Relaxed structures from a DFT study of GaMe3 adsorbed on bare α-MoO3(010)

They can include metastable forms and reference structures, such as a clean host or a free molecule. Learned potentials proposed many of the starting structures, and made any amorphous part.

A slab (C3GaH9Mo18O54), relaxed in r2SCAN+rVV10 with the first 27 atoms held:
85
Lattice="11.0355 0 0 0 11.7096 0 0 0 27" pbc="T T F"
O 2.753 3.767 5
O 6.432 3.767 5
O 10.111 3.767 5
O 2.753 7.671 5
O 6.432 7.671 5
O 10.111 7.671 5
O 2.753 11.574 5
O 6.432 11.574 5
O 10.111 11.574 5
Mo 2.754 3.602 6.657
Mo 6.432 3.602 6.657
Mo 10.111 3.602 6.657
Mo 2.754 7.505 6.657
Mo 6.432 7.505 6.657
Mo 10.111 7.505 6.657
Mo 2.754 11.409 6.657
Mo 6.432 11.409 6.657
Mo 10.111 11.409 6.657
O 2.754 1.868 6.876
O 6.432 1.868 6.876
O 10.111 1.868 6.876
O 2.754 5.771 6.876
O 6.432 5.771 6.876
O 10.111 5.771 6.876
O 2.754 9.674 6.876
O 6.432 9.674 6.876
O 10.111 9.674 6.876
O 0.915 0.004 7.214
O 0.915 3.893 7.199
O 4.591 3.897 7.193
O 8.273 3.897 7.192
O 0.915 7.806 7.188
O 4.593 7.803 7.19
O 8.271 7.803 7.19
O 4.59 11.707 7.191
O 8.274 11.707 7.19
O 6.432 -0.001 9.011
O 2.752 3.895 9.043
O 6.432 3.896 9.024
O 10.113 3.896 9.043
O 2.754 7.803 9.025
O 6.432 7.798 9.028
O 10.11 7.803 9.024
O 2.753 11.704 9.03
O 10.112 11.704 9.029
O 0.915 5.942 9.306
O 4.59 5.93 9.336
O 8.275 5.93 9.336
O 0.914 9.829 9.329
O 4.595 9.829 9.328
O 8.27 9.829 9.328
O 0.914 2.017 9.401
O 4.591 2.024 9.367
O 8.274 2.025 9.366
Mo 0.915 0.279 9.548
Mo 4.598 0.283 9.565
Mo 8.267 0.284 9.564
Mo 0.915 4.213 9.569
Mo 4.597 4.195 9.573
Mo 8.268 4.194 9.572
Mo 0.915 8.094 9.56
Mo 4.593 8.094 9.563
Mo 8.272 8.094 9.562
O 0.914 0.07 11.228
O 4.629 0.09 11.219
O 8.237 0.091 11.218
O 0.914 4.108 11.231
O 4.624 4.053 11.232
O 8.241 4.052 11.231
O 0.914 7.933 11.218
O 4.589 7.941 11.222
O 8.276 7.941 11.222
H 2.711 2.189 11.872
H 10.156 2.191 11.881
C 2.597 1.955 12.933
C 10.273 1.955 12.941
Ga 0.917 0.944 13.25
H 3.467 1.387 13.262
H 9.403 1.388 13.272
H 2.556 2.904 13.471
H 10.316 2.903 13.48
H 1.804 10.379 14.03
H 0.032 10.392 14.083
C 0.929 10.984 14.273
H 0.962 11.199 15.344

A slab (C3GaH9Mo18O54), relaxed in r2SCAN+rVV10 with the first 27 atoms held:
85
Lattice="11.0355 0 0 0 11.7096 0 0 0 27" pbc="T T F"
O 2.753 3.767 5
O 6.432 3.767 5
O 10.111 3.767 5
O 2.753 7.671 5
O 6.432 7.671 5
O 10.111 7.671 5
O 2.753 11.574 5
O 6.432 11.574 5
O 10.111 11.574 5
Mo 2.754 3.602 6.657
Mo 6.432 3.602 6.657
Mo 10.111 3.602 6.657
Mo 2.754 7.505 6.657
Mo 6.432 7.505 6.657
Mo 10.111 7.505 6.657
Mo 2.754 11.409 6.657
Mo 6.432 11.409 6.657
Mo 10.111 11.409 6.657
O 2.754 1.868 6.876
O 6.432 1.868 6.876
O 10.111 1.868 6.876
O 2.754 5.771 6.876
O 6.432 5.771 6.876
O 10.111 5.771 6.876
O 2.754 9.674 6.876
O 6.432 9.674 6.876
O 10.111 9.674 6.876
O 0.915 3.901 7.189
O 4.595 3.902 7.196
O 8.27 3.901 7.195
O 0.912 7.801 7.188
O 4.596 7.798 7.188
O 8.271 7.805 7.219
O 0.914 11.707 7.192
O 4.593 11.708 7.19
O 8.272 11.705 7.192
O 2.752 3.902 9.022
O 6.432 3.9 9.043
O 10.115 3.9 9.02
O 2.754 7.804 9.024
O 6.432 7.797 9.031
O 10.11 7.797 9.027
O 2.753 11.702 9.028
O 6.435 11.704 9.024
O 10.109 11.706 9.025
O 0.915 2.024 9.345
O 4.592 2.02 9.341
O 8.272 2.027 9.333
O 0.913 5.933 9.348
O 0.909 9.831 9.334
O 4.598 9.834 9.316
O 8.273 9.832 9.338
O 4.594 5.933 9.376
O 8.272 5.924 9.363
Mo 8.272 8.099 9.531
Mo 0.914 0.287 9.565
Mo 4.593 0.284 9.563
Mo 8.272 0.293 9.561
Mo 0.915 4.194 9.566
Mo 4.59 4.19 9.574
Mo 8.276 4.185 9.57
Mo 0.917 8.095 9.567
Mo 4.589 8.1 9.57
O 0.912 0.121 11.223
O 4.597 0.115 11.22
O 8.272 0.13 11.219
O 0.914 4.029 11.223
O 4.562 4.002 11.228
O 8.308 3.999 11.225
O 0.931 7.948 11.226
O 8.266 7.925 11.217
O 4.569 7.981 11.231
H 6.375 5.977 11.869
H 10.013 5.82 12.612
C 6.534 6.081 12.944
H 6.76 5.093 13.346
Ga 8.034 7.337 13.289
H 5.611 6.458 13.385
C 9.83 6.508 13.439
H 10.614 7.263 13.465
H 6.794 9.572 13.517
H 8.533 9.818 13.766
C 7.695 9.149 13.966
H 9.859 5.93 14.366
H 7.542 9.117 15.047

A slab (C3GaH9Mo18O54), relaxed in r2SCAN+rVV10 with the first 27 atoms held:
85
Lattice="11.0355 0 0 0 11.7096 0 0 0 27" pbc="T T F"
O 2.753 3.767 5
O 6.432 3.767 5
O 10.111 3.767 5
O 2.753 7.671 5
O 6.432 7.671 5
O 10.111 7.671 5
O 2.753 11.574 5
O 6.432 11.574 5
O 10.111 11.574 5
Mo 2.754 3.602 6.657
Mo 6.432 3.602 6.657
Mo 10.111 3.602 6.657
Mo 2.754 7.505 6.657
Mo 6.432 7.505 6.657
Mo 10.111 7.505 6.657
Mo 2.754 11.409 6.657
Mo 6.432 11.409 6.657
Mo 10.111 11.409 6.657
O 2.754 1.868 6.876
O 6.432 1.868 6.876
O 10.111 1.868 6.876
O 2.754 5.771 6.876
O 6.432 5.771 6.876
O 10.111 5.771 6.876
O 2.754 9.674 6.876
O 6.432 9.674 6.876
O 10.111 9.674 6.876
O 0.915 3.899 7.191
O 4.593 3.901 7.191
O 8.272 3.901 7.189
O 0.914 7.805 7.196
O 4.593 7.804 7.19
O 8.273 7.805 7.194
O 0.914 11.708 7.219
O 4.59 11.704 7.188
O 8.274 11.702 7.188
O 2.753 3.899 9.025
O 6.431 3.895 9.027
O 10.113 3.898 9.023
O 2.758 7.803 9.023
O 6.431 7.805 9.021
O 10.11 7.803 9.04
O 2.753 11.7 9.029
O 6.432 11.707 9.024
O 10.111 11.7 9.033
O 0.916 2.026 9.332
O 4.588 2.026 9.33
O 8.277 2.027 9.317
O 0.915 5.929 9.33
O 4.594 5.927 9.344
O 8.27 5.924 9.34
O 0.915 9.827 9.371
O 4.592 9.837 9.354
O 8.272 9.837 9.373
Mo 0.915 0.294 9.532
Mo 4.596 0.29 9.569
Mo 8.267 0.293 9.57
Mo 0.915 4.196 9.56
Mo 4.593 4.19 9.564
Mo 8.272 4.188 9.562
Mo 0.918 8.088 9.57
Mo 4.594 8.097 9.567
Mo 8.268 8.094 9.572
O 0.912 0.129 11.218
O 4.612 0.149 11.228
O 8.247 0.172 11.23
O 0.914 4.032 11.218
O 4.591 4.023 11.222
O 8.275 4.02 11.22
O 0.943 7.893 11.224
O 4.599 7.926 11.224
O 8.241 7.907 11.226
H 10.068 9.877 11.871
H 2.691 9.729 12.334
C 10.229 9.994 12.945
C 2.524 10.254 13.276
Ga 0.762 11.169 13.273
H 10.404 9.003 13.366
H 9.326 10.426 13.377
H 3.336 10.961 13.442
H 10.674 1.728 13.694
H 1.398 1.885 13.844
C 0.544 1.242 14.063
H 2.524 9.509 14.074
H 0.458 1.16 15.149

A slab (C3GaH9Mo18O54), relaxed in r2SCAN+rVV10 with the first 27 atoms held:
85
Lattice="11.0355 0 0 0 11.7096 0 0 0 27" pbc="T T F"
O 2.753 3.767 5
O 6.432 3.767 5
O 10.111 3.767 5
O 2.753 7.671 5
O 6.432 7.671 5
O 10.111 7.671 5
O 2.753 11.574 5
O 6.432 11.574 5
O 10.111 11.574 5
Mo 2.754 3.602 6.657
Mo 6.432 3.602 6.657
Mo 10.111 3.602 6.657
Mo 2.754 7.505 6.657
Mo 6.432 7.505 6.657
Mo 10.111 7.505 6.657
Mo 2.754 11.409 6.657
Mo 6.432 11.409 6.657
Mo 10.111 11.409 6.657
O 2.754 1.868 6.876
O 6.432 1.868 6.876
O 10.111 1.868 6.876
O 2.754 5.771 6.876
O 6.432 5.771 6.876
O 10.111 5.771 6.876
O 2.754 9.674 6.876
O 6.432 9.674 6.876
O 10.111 9.674 6.876
O 0.915 3.905 7.212
O 4.59 3.899 7.19
O 8.273 3.9 7.19
O 0.913 7.799 7.198
O 4.593 7.802 7.191
O 8.273 7.799 7.195
O 0.915 11.708 7.19
O 4.593 11.707 7.192
O 8.272 11.706 7.19
O 2.752 3.894 9.029
O 6.432 3.901 9.019
O 10.111 3.897 9.019
O 2.754 7.802 9.019
O 6.431 7.799 9.028
O 2.755 11.707 9.028
O 6.431 11.703 9.03
O 10.112 11.705 9.028
O 10.113 7.8 9.053
O 0.914 2.024 9.336
O 4.594 2.026 9.341
O 8.272 2.022 9.327
O 4.589 5.927 9.345
O 0.914 9.841 9.33
O 4.592 9.83 9.348
O 8.274 9.833 9.338
O 0.915 5.923 9.364
O 8.274 5.927 9.371
Mo 0.914 4.188 9.535
Mo 0.915 0.289 9.566
Mo 4.593 0.288 9.568
Mo 8.272 0.287 9.565
Mo 4.596 4.189 9.566
Mo 8.268 4.185 9.566
Mo 0.921 8.108 9.566
Mo 4.593 8.093 9.567
Mo 8.268 8.098 9.576
O 0.917 0.131 11.225
O 4.59 0.132 11.226
O 8.274 0.138 11.224
O 0.888 4.003 11.22
O 4.612 4.024 11.224
O 8.252 3.987 11.22
O 4.586 7.927 11.225
O 0.968 7.964 11.225
O 8.233 7.959 11.235
H 10.137 6.066 11.843
C 10.206 5.888 12.919
H 2.622 5.98 12.861
H 10.19 2.361 13.35
Ga 0.548 4.511 13.302
H 9.227 5.563 13.273
H 10.47 6.836 13.389
H 3.123 4.399 13.518
C 2.388 5.199 13.587
H 0.853 1.986 13.701
C 0.048 2.701 13.878
H 2.434 5.639 14.586
H 10.858 2.696 14.947

A slab (C3GaH9Mo18O54), relaxed in r2SCAN+rVV10 with the first 27 atoms held:
85
Lattice="11.0355 0 0 0 11.7096 0 0 0 27" pbc="T T F"
O 2.753 3.767 5
O 6.432 3.767 5
O 10.111 3.767 5
O 2.753 7.671 5
O 6.432 7.671 5
O 10.111 7.671 5
O 2.753 11.574 5
O 6.432 11.574 5
O 10.111 11.574 5
Mo 2.754 3.602 6.657
Mo 6.432 3.602 6.657
Mo 10.111 3.602 6.657
Mo 2.754 7.505 6.657
Mo 6.432 7.505 6.657
Mo 10.111 7.505 6.657
Mo 2.754 11.409 6.657
Mo 6.432 11.409 6.657
Mo 10.111 11.409 6.657
O 2.754 1.868 6.876
O 6.432 1.868 6.876
O 10.111 1.868 6.876
O 2.754 5.771 6.876
O 6.432 5.771 6.876
O 10.111 5.771 6.876
O 2.754 9.674 6.876
O 6.432 9.674 6.876
O 10.111 9.674 6.876
O 0.914 0.002 7.245
O 0.918 3.884 7.2
O 4.59 3.875 7.207
O 8.271 3.89 7.178
O 0.916 7.8 7.18
O 4.593 7.793 7.192
O 8.271 7.803 7.18
O 8.27 11.692 7.178
O 4.593 11.697 7.253
O 2.736 0.016 8.906
O 10.13 0.005 9.03
O 2.737 3.916 9.015
O 6.44 3.913 9.02
O 10.122 3.911 9.005
O 6.45 7.844 9.033
O 10.114 7.833 9.016
O 2.738 7.851 9.008
O 6.432 0.011 9.058
O 8.294 1.999 9.344
O 0.893 9.836 9.334
O 0.886 1.946 9.427
O 4.604 1.911 9.426
O 0.901 5.932 9.41
O 4.599 5.891 9.42
O 8.288 5.909 9.369
O 4.6 9.816 9.351
O 8.294 9.844 9.373
Mo 4.58 0.1 9.479
Mo 0.926 0.188 9.461
Mo 8.269 0.235 9.592
Mo 4.593 4.074 9.584
Mo 8.271 4.147 9.571
Mo 0.914 4.163 9.57
Mo 4.588 7.949 9.591
Mo 0.923 8.043 9.578
Mo 8.273 8.064 9.578
O 4.558 3.926 11.247
O 0.946 3.968 11.232
O 8.264 3.994 11.235
O 8.268 7.929 11.242
O 1.29 11.693 11.22
O 4.185 11.67 11.232
O 8.267 0.137 11.259
O 4.515 7.948 11.26
O 1 7.992 11.251
H 2.969 1.985 12.197
Ga 2.727 11.185 12.233
C 2.893 1.959 13.287
H 3.034 8.987 13.308
H 2.298 2.837 13.547
H 2.254 1.12 13.626
H 4.85 1.074 13.669
H 4.824 2.826 13.66
C 2.753 9.963 13.702
C 4.257 1.945 13.957
H 1.763 9.909 14.15
H 3.489 10.29 14.435
H 4.164 1.946 15.044
